Relaxed structures from a DFT study of TaF5 adsorbed on bare cubic TaN(100), distorted

They can include metastable forms and reference structures, such as a clean host or a free molecule. Learned potentials proposed many of the starting structures, and made any amorphous part.

A slab (5 F, 48 N and 49 Ta atoms), relaxed in r2SCAN+rVV10 with the first 32 atoms held:
102
Lattice="12.4087 0 0 0 12.4087 0 0 0 26" pbc="T T F"
N 0 0 5
N 3.102 0 5
N 6.204 0 5
N 9.306 0 5
Ta 1.551 1.551 5
Ta 4.653 1.551 5
Ta 7.755 1.551 5
Ta 10.858 1.551 5
N 0 3.102 5
N 3.102 3.102 5
N 6.204 3.102 5
N 9.306 3.102 5
Ta 1.551 4.653 5
Ta 4.653 4.653 5
Ta 7.755 4.653 5
Ta 10.858 4.653 5
N 0 6.204 5
N 3.102 6.204 5
N 6.204 6.204 5
N 9.306 6.204 5
Ta 1.551 7.755 5
Ta 4.653 7.755 5
Ta 7.755 7.755 5
Ta 10.858 7.755 5
N 0 9.306 5
N 3.102 9.306 5
N 6.204 9.306 5
N 9.306 9.306 5
Ta 1.551 10.858 5
Ta 4.653 10.858 5
Ta 7.755 10.858 5
Ta 10.858 10.858 5
Ta 2.963 0.001 7.116
N 4.663 1.383 7.128
N 10.886 1.353 7.062
N 1.576 1.734 7.143
N 7.789 1.721 7.101
Ta 3.261 3.107 7.108
N 1.568 4.488 7.142
N 7.799 4.457 7.109
N 4.646 4.834 7.143
N 10.779 4.826 7.102
Ta 2.953 6.206 7.117
Ta 9.074 6.205 7.15
N 4.649 7.574 7.143
N 10.78 7.583 7.102
N 1.565 7.922 7.143
N 7.798 7.951 7.109
Ta 3.261 9.3 7.108
N 1.578 10.675 7.142
N 7.79 10.687 7.101
N 4.661 11.024 7.128
N 10.884 11.056 7.063
Ta 0.208 -0.001 7.216
Ta 6.367 -0.001 7.192
Ta 9.142 0 7.174
Ta 6.113 3.108 7.225
Ta 9.497 3.068 7.191
Ta 12.263 3.096 7.219
Ta 0.076 6.204 7.212
Ta 6.35 6.204 7.169
Ta 6.113 9.3 7.224
Ta 9.496 9.34 7.191
Ta 12.262 9.314 7.219
Ta 7.632 1.628 9.222
Ta 4.784 1.661 9.227
Ta 10.807 1.702 9.217
Ta 4.784 4.55 9.238
Ta 7.652 4.564 9.228
Ta 1.423 4.779 9.244
Ta 10.982 4.766 9.225
Ta 1.422 7.631 9.244
Ta 10.981 7.643 9.225
Ta 7.651 7.844 9.229
Ta 4.782 7.859 9.237
Ta 4.784 10.748 9.227
Ta 10.806 10.707 9.217
Ta 7.632 10.78 9.222
N 3.219 0 9.319
N 9.258 0 9.333
N 12.186 -0.001 9.302
Ta 1.535 1.431 9.347
N 3.132 3.109 9.343
N 3.131 9.3 9.343
Ta 1.536 10.979 9.343
N 3.098 6.205 9.354
N 9.272 6.204 9.356
N 6.198 -0.001 9.532
N 0.055 3.119 9.48
N 9.299 3.181 9.462
N 6.18 6.204 9.537
N 9.298 9.227 9.463
N 0.054 9.291 9.48
N 6.217 3.11 9.915
N 6.216 9.298 9.915
N 12.395 6.205 9.966
F 11.088 1.404 11.338
F 11.091 11.011 11.337
Ta 0.186 0.006 11.358
F 1.592 1.469 11.484
F 1.582 10.943 11.482
F 0.134 0.011 13.267

A slab (5 F, 48 N and 49 Ta atoms), relaxed in r2SCAN+rVV10 with the first 32 atoms held:
102
Lattice="12.4087 0 0 0 12.4087 0 0 0 26" pbc="T T F"
N 0 0 5
N 3.102 0 5
N 6.204 0 5
N 9.306 0 5
Ta 1.551 1.551 5
Ta 4.653 1.551 5
Ta 7.755 1.551 5
Ta 10.858 1.551 5
N 0 3.102 5
N 3.102 3.102 5
N 6.204 3.102 5
N 9.306 3.102 5
Ta 1.551 4.653 5
Ta 4.653 4.653 5
Ta 7.755 4.653 5
Ta 10.858 4.653 5
N 0 6.204 5
N 3.102 6.204 5
N 6.204 6.204 5
N 9.306 6.204 5
Ta 1.551 7.755 5
Ta 4.653 7.755 5
Ta 7.755 7.755 5
Ta 10.858 7.755 5
N 0 9.306 5
N 3.102 9.306 5
N 6.204 9.306 5
N 9.306 9.306 5
Ta 1.551 10.858 5
Ta 4.653 10.858 5
Ta 7.755 10.858 5
Ta 10.858 10.858 5
Ta 9.125 -0.001 7.103
N 4.577 1.353 7.101
N 10.803 1.39 7.144
N 1.589 1.738 7.101
N 7.758 1.735 7.144
Ta 9.427 3.153 7.126
N 1.579 4.46 7.105
N 7.723 4.502 7.116
N 10.892 4.819 7.132
N 4.647 4.853 7.08
Ta 2.891 6.203 7.141
N 4.646 7.555 7.081
N 10.895 7.592 7.136
N 1.583 7.946 7.106
N 7.721 7.912 7.103
Ta 9.43 9.256 7.126
N 1.592 10.671 7.101
N 7.758 10.673 7.145
N 10.803 11.016 7.145
N 4.576 11.056 7.101
Ta 2.873 0.001 7.156
Ta 6.284 -0.001 7.221
Ta 3.295 3.11 7.164
Ta 6.037 3.097 7.193
Ta 12.305 3.092 7.221
Ta 0.162 6.204 7.198
Ta 9.184 6.209 7.201
Ta 3.298 9.299 7.16
Ta 6.038 9.312 7.196
Ta 12.308 9.316 7.222
Ta 0.118 12.407 7.191
Ta 6.364 6.204 7.253
Ta 7.608 1.428 9.242
Ta 4.745 1.462 9.217
Ta 1.447 1.603 9.217
Ta 10.969 1.658 9.239
Ta 1.448 4.561 9.212
Ta 4.684 4.584 9.176
Ta 4.689 7.818 9.176
Ta 1.444 7.85 9.214
Ta 10.972 10.749 9.241
Ta 1.446 10.803 9.219
Ta 4.746 10.941 9.217
Ta 7.61 10.98 9.243
N 9.274 0 9.343
N 9.304 3.085 9.334
Ta 11.023 4.51 9.282
Ta 7.699 4.752 9.345
N 3.048 6.204 9.332
N 9.479 6.21 9.305
Ta 7.69 7.658 9.322
Ta 11.024 7.899 9.288
N 9.304 9.322 9.331
N 3.127 3.067 9.425
N 3.128 9.339 9.422
N 3.061 12.407 9.386
N 12.36 0 9.538
N 6.212 3.09 9.504
N 0.024 6.204 9.465
N 6.017 6.2 9.543
N 6.214 9.317 9.509
N 0.071 3.038 9.892
N 0.072 9.371 9.905
N 6.155 12.407 9.919
F 10.562 4.802 11.364
Ta 9.057 6.179 11.363
F 10.552 7.581 11.362
F 7.71 4.681 11.498
F 7.746 7.704 11.475
F 9.094 6.162 13.272

A slab (5 F, 48 N and 49 Ta atoms), relaxed in r2SCAN+rVV10 with the first 32 atoms held:
102
Lattice="12.4087 0 0 0 12.4087 0 0 0 26" pbc="T T F"
N 0 0 5
N 3.102 0 5
N 6.204 0 5
N 9.306 0 5
Ta 1.551 1.551 5
Ta 4.653 1.551 5
Ta 7.755 1.551 5
Ta 10.858 1.551 5
N 0 3.102 5
N 3.102 3.102 5
N 6.204 3.102 5
N 9.306 3.102 5
Ta 1.551 4.653 5
Ta 4.653 4.653 5
Ta 7.755 4.653 5
Ta 10.858 4.653 5
N 0 6.204 5
N 3.102 6.204 5
N 6.204 6.204 5
N 9.306 6.204 5
Ta 1.551 7.755 5
Ta 4.653 7.755 5
Ta 7.755 7.755 5
Ta 10.858 7.755 5
N 0 9.306 5
N 3.102 9.306 5
N 6.204 9.306 5
N 9.306 9.306 5
Ta 1.551 10.858 5
Ta 4.653 10.858 5
Ta 7.755 10.858 5
Ta 10.858 10.858 5
Ta 0.224 0.003 7.146
N 4.677 1.363 7.147
N 10.924 1.376 7.109
N 1.521 1.746 7.11
N 7.755 1.729 7.147
Ta 6.065 3.109 7.123
N 1.535 4.449 7.099
N 7.741 4.513 7.106
N 4.654 4.822 7.106
N 10.855 4.862 7.093
Ta 0.198 6.192 7.146
Ta 6.333 6.249 7.143
N 10.867 7.552 7.105
N 1.51 7.93 7.112
N 7.799 7.931 7.071
Ta 6.068 9.254 7.125
Ta 12.201 9.297 7.142
N 1.508 10.666 7.101
N 7.748 10.679 7.136
N 4.689 11 7.144
N 10.921 11.052 7.105
Ta 6.369 12.405 7.109
Ta 9.226 0.004 7.22
Ta 3.222 3.088 7.235
Ta 9.447 3.115 7.202
Ta 12.209 3.129 7.154
Ta 2.935 6.201 7.186
N 4.611 7.589 7.158
Ta 3.196 9.296 7.245
Ta 9.466 9.314 7.203
Ta 2.975 12.397 7.207
Ta 9.151 6.204 7.284
Ta 7.877 1.443 9.243
Ta 1.628 1.548 9.207
Ta 10.738 1.481 9.22
Ta 4.55 1.635 9.23
Ta 4.512 4.513 9.243
Ta 1.63 4.591 9.193
Ta 10.825 4.615 9.187
Ta 1.674 7.845 9.221
Ta 10.784 7.763 9.196
Ta 4.541 10.736 9.246
Ta 1.657 10.799 9.22
Ta 10.752 10.948 9.223
Ta 7.887 10.989 9.236
N 6.217 0.002 9.347
N 6.196 3.073 9.33
Ta 7.873 7.715 9.26
Ta 4.534 7.869 9.33
N 6.219 9.329 9.324
N 12.377 3.065 9.408
Ta 7.891 4.769 9.361
N 0.048 6.209 9.354
N 3.079 6.2 9.442
N 6.144 6.17 9.39
N 12.38 9.322 9.38
N 0.029 12.399 9.388
N 9.295 9.342 9.531
N 9.276 3.108 9.555
N 9.449 6.196 9.631
N 3.144 12.395 9.564
N 3.009 3.045 9.748
N 9.34 0.006 9.916
N 3.038 9.348 9.896
F 4.69 4.841 11.336
F 4.95 7.463 11.342
F 7.599 7.55 11.298
Ta 6.401 5.876 11.591
F 6.86 4.203 12.335
F 6.747 6.536 13.316

A slab (5 F, 48 N and 49 Ta atoms), relaxed in rev-vdW-DF2 with the first 32 atoms held:
102
Lattice="12.4534 0 0 0 12.4534 0 0 0 26.0936" pbc="T T F"
N 0 0 5.018
N 3.113 0 5.018
N 6.226 0 5.018
N 9.339 0 5.018
Ta 1.557 1.557 5.018
Ta 4.67 1.557 5.018
Ta 7.783 1.557 5.018
Ta 10.897 1.557 5.018
N 0 3.113 5.018
N 3.113 3.113 5.018
N 6.226 3.113 5.018
N 9.339 3.113 5.018
Ta 1.557 4.67 5.018
Ta 4.67 4.67 5.018
Ta 7.783 4.67 5.018
Ta 10.897 4.67 5.018
N 0 6.226 5.018
N 3.113 6.226 5.018
N 6.226 6.226 5.018
N 9.339 6.226 5.018
Ta 1.557 7.783 5.018
Ta 4.67 7.783 5.018
Ta 7.783 7.783 5.018
Ta 10.897 7.783 5.018
N 0 9.339 5.018
N 3.113 9.339 5.018
N 6.226 9.339 5.018
N 9.339 9.339 5.018
Ta 1.557 10.897 5.018
Ta 4.67 10.897 5.018
Ta 7.783 10.897 5.018
Ta 10.897 10.897 5.018
N 10.909 1.375 7.108
N 7.808 1.725 7.147
N 10.857 4.841 7.147
N 10.857 7.612 7.147
N 7.807 10.728 7.147
N 10.909 11.078 7.108
Ta 0.179 0 7.237
Ta 2.972 0 7.162
Ta 6.37 0 7.224
Ta 9.185 0 7.194
N 4.67 1.395 7.152
N 1.583 1.731 7.162
Ta 3.265 3.124 7.154
Ta 9.512 3.1 7.205
Ta 12.324 3.099 7.25
N 1.567 4.51 7.166
N 7.808 4.486 7.151
N 4.675 4.845 7.164
Ta 0.096 6.227 7.248
Ta 2.979 6.227 7.165
Ta 6.365 6.227 7.212
Ta 9.145 6.227 7.174
N 4.675 7.608 7.164
N 1.567 7.943 7.166
N 7.808 7.967 7.151
Ta 3.265 9.329 7.154
Ta 9.512 9.353 7.205
Ta 12.323 9.353 7.249
N 1.583 10.721 7.161
N 4.67 11.058 7.152
Ta 6.126 3.116 7.253
Ta 6.126 9.337 7.252
N 12.257 -0.001 9.349
Ta 4.774 1.645 9.26
Ta 7.682 1.598 9.264
Ta 10.854 1.703 9.27
Ta 4.776 4.602 9.27
Ta 7.711 4.621 9.269
Ta 10.989 4.741 9.264
Ta 1.468 4.769 9.275
Ta 1.468 7.685 9.275
Ta 10.989 7.712 9.264
Ta 7.711 7.832 9.269
Ta 4.776 7.851 9.27
Ta 4.774 10.808 9.26
Ta 10.854 10.75 9.27
Ta 7.682 10.854 9.264
N 3.217 0 9.376
N 9.295 0 9.388
Ta 1.54 1.462 9.375
N 3.131 3.122 9.398
N 3.132 6.227 9.424
N 9.308 6.227 9.433
N 3.131 9.331 9.398
Ta 1.541 10.992 9.373
N 0.051 3.138 9.526
N 9.332 3.18 9.499
N 0.051 9.316 9.525
N 9.332 9.273 9.5
N 6.221 0 9.587
N 6.218 6.227 9.596
N 6.247 3.126 9.811
N 12.435 6.227 9.836
N 6.247 9.327 9.811
Ta 0.183 0.003 11.422
F 11.124 1.411 11.405
F 11.125 11.044 11.405
F 1.594 1.475 11.533
F 1.59 10.98 11.531
F 0.127 0.005 13.341

A slab (5 F, 48 N and 49 Ta atoms), relaxed in vdW-DF2 with the first 32 atoms held:
102
Lattice="12.7711 0 0 0 12.7711 0 0 0 26.7592" pbc="T T F"
N 0 0 5.146
N 3.193 0 5.146
N 6.385 0 5.146
N 9.578 0 5.146
Ta 1.596 1.596 5.146
Ta 4.789 1.596 5.146
Ta 7.981 1.596 5.146
Ta 11.175 1.596 5.146
N 0 3.193 5.146
N 3.193 3.193 5.146
N 6.385 3.193 5.146
N 9.578 3.193 5.146
Ta 1.596 4.789 5.146
Ta 4.789 4.789 5.146
Ta 7.981 4.789 5.146
Ta 11.175 4.789 5.146
N 0 6.385 5.146
N 3.193 6.385 5.146
N 6.385 6.385 5.146
N 9.578 6.385 5.146
Ta 1.596 7.981 5.146
Ta 4.789 7.981 5.146
Ta 7.981 7.981 5.146
Ta 11.175 7.981 5.146
N 0 9.578 5.146
N 3.193 9.578 5.146
N 6.385 9.578 5.146
N 9.578 9.578 5.146
Ta 1.596 11.175 5.146
Ta 4.789 11.175 5.146
Ta 7.981 11.175 5.146
Ta 11.175 11.175 5.146
N 11.222 1.389 7.273
N 1.606 1.779 7.347
N 8.036 1.761 7.329
Ta 3.346 3.197 7.313
N 8.034 4.592 7.333
N 11.075 4.967 7.321
Ta 3.04 6.383 7.326
N 11.074 7.804 7.32
N 8.036 8.181 7.335
Ta 3.347 9.579 7.314
N 1.602 10.991 7.345
N 8.034 11.01 7.329
N 11.225 11.381 7.273
Ta 3.06 12.769 7.332
Ta 6.556 0 7.397
N 4.794 1.432 7.358
Ta 9.783 3.154 7.394
Ta 12.612 3.197 7.434
N 1.619 4.621 7.386
N 4.772 4.965 7.381
Ta 6.53 6.388 7.389
Ta 9.316 6.386 7.359
N 4.767 7.809 7.38
N 1.623 8.149 7.384
Ta 9.783 9.617 7.395
Ta 12.611 9.572 7.432
N 4.798 11.341 7.36
Ta 9.413 12.77 7.39
Ta 0.226 0 7.503
Ta 6.31 3.199 7.477
Ta 0.062 6.385 7.459
Ta 6.31 9.573 7.477
Ta 4.944 1.715 9.539
Ta 7.819 1.691 9.536
Ta 11.115 1.781 9.49
Ta 7.85 4.673 9.544
Ta 11.306 4.932 9.527
Ta 11.307 7.84 9.526
Ta 7.851 8.099 9.544
Ta 11.114 10.992 9.49
Ta 4.945 11.058 9.54
Ta 7.82 11.081 9.537
N 3.323 0.001 9.588
N 9.537 0.001 9.552
N 12.534 0.001 9.63
Ta 1.611 1.463 9.628
N 3.251 3.176 9.598
Ta 4.938 4.641 9.557
Ta 1.428 4.938 9.556
N 3.131 6.386 9.599
N 9.548 6.386 9.59
Ta 1.429 7.833 9.555
Ta 4.938 8.132 9.556
N 3.25 9.595 9.598
Ta 1.611 11.308 9.627
N 0.055 3.208 9.74
N 9.557 3.265 9.706
N 9.558 9.507 9.707
N 0.055 9.565 9.737
N 6.389 0 9.801
N 6.34 6.386 9.784
N 6.395 3.197 10.28
N 12.747 6.386 10.311
N 6.396 9.575 10.28
Ta 0.18 0.003 11.72
F 11.423 1.451 11.673
F 11.424 11.323 11.673
F 1.62 1.505 11.828
F 1.615 11.267 11.826
F 0.115 0.005 13.67

A slab (48 N and 48 Ta atoms), relaxed in vdW-DF2 with the first 32 atoms held:
96
Lattice="12.7711 0 0 0 12.7711 0 0 0 26.7592" pbc="T T F"
N 0 0 5.146
N 3.193 0 5.146
N 6.385 0 5.146
N 9.578 0 5.146
Ta 1.596 1.596 5.146
Ta 4.789 1.596 5.146
Ta 7.981 1.596 5.146
Ta 11.175 1.596 5.146
N 0 3.193 5.146
N 3.193 3.193 5.146
N 6.385 3.193 5.146
N 9.578 3.193 5.146
Ta 1.596 4.789 5.146
Ta 4.789 4.789 5.146
Ta 7.981 4.789 5.146
Ta 11.175 4.789 5.146
N 0 6.385 5.146
N 3.193 6.385 5.146
N 6.385 6.385 5.146
N 9.578 6.385 5.146
Ta 1.596 7.981 5.146
Ta 4.789 7.981 5.146
Ta 7.981 7.981 5.146
Ta 11.175 7.981 5.146
N 0 9.578 5.146
N 3.193 9.578 5.146
N 6.385 9.578 5.146
N 9.578 9.578 5.146
Ta 1.596 11.175 5.146
Ta 4.789 11.175 5.146
Ta 7.981 11.175 5.146
Ta 11.175 11.175 5.146
N 11.117 1.404 7.321
N 8.041 1.79 7.321
Ta 3.325 3.19 7.325
N 8.039 4.598 7.321
N 11.117 4.98 7.32
Ta 3.057 6.383 7.323
N 11.117 7.79 7.319
N 8.039 8.174 7.32
Ta 3.324 9.588 7.325
N 8.04 10.983 7.321
N 11.117 11.366 7.321
Ta 3.066 12.767 7.327
Ta 6.548 0.001 7.411
Ta 9.337 0 7.376
N 4.779 1.427 7.384
N 1.61 1.759 7.382
Ta 9.82 3.191 7.377
Ta 12.611 3.19 7.407
N 1.608 4.617 7.381
N 4.777 4.957 7.381
Ta 6.545 6.387 7.407
Ta 9.336 6.386 7.375
N 4.773 7.817 7.379
N 1.611 8.152 7.38
Ta 9.82 9.579 7.377
Ta 12.611 9.579 7.407
N 1.605 11.009 7.384
N 4.784 11.345 7.385
Ta 0.073 -0.001 7.487
Ta 6.311 3.191 7.483
Ta 0.074 6.385 7.481
Ta 6.311 9.581 7.483
Ta 11.316 1.488 9.533
Ta 7.838 1.703 9.533
Ta 7.838 4.679 9.531
Ta 11.317 4.897 9.53
Ta 11.317 7.873 9.53
Ta 7.838 8.093 9.531
Ta 7.838 11.069 9.533
Ta 11.316 11.282 9.533
N 3.145 -0.001 9.6
N 9.56 0 9.594
Ta 1.444 1.451 9.559
Ta 4.94 1.741 9.56
N 3.241 3.192 9.602
N 9.594 3.195 9.594
Ta 4.939 4.644 9.557
Ta 1.446 4.934 9.557
N 3.143 6.385 9.599
N 9.559 6.385 9.591
Ta 1.446 7.837 9.556
Ta 4.939 8.128 9.556
N 3.241 9.579 9.602
N 9.594 9.576 9.594
Ta 4.939 11.03 9.561
Ta 1.444 11.319 9.56
N 6.348 0 9.804
N 0.035 3.192 9.797
N 6.349 6.386 9.797
N 0.034 9.578 9.798
N 12.743 -0.001 10.278
N 6.412 3.193 10.281
N 12.745 6.385 10.277
N 6.412 9.578 10.281
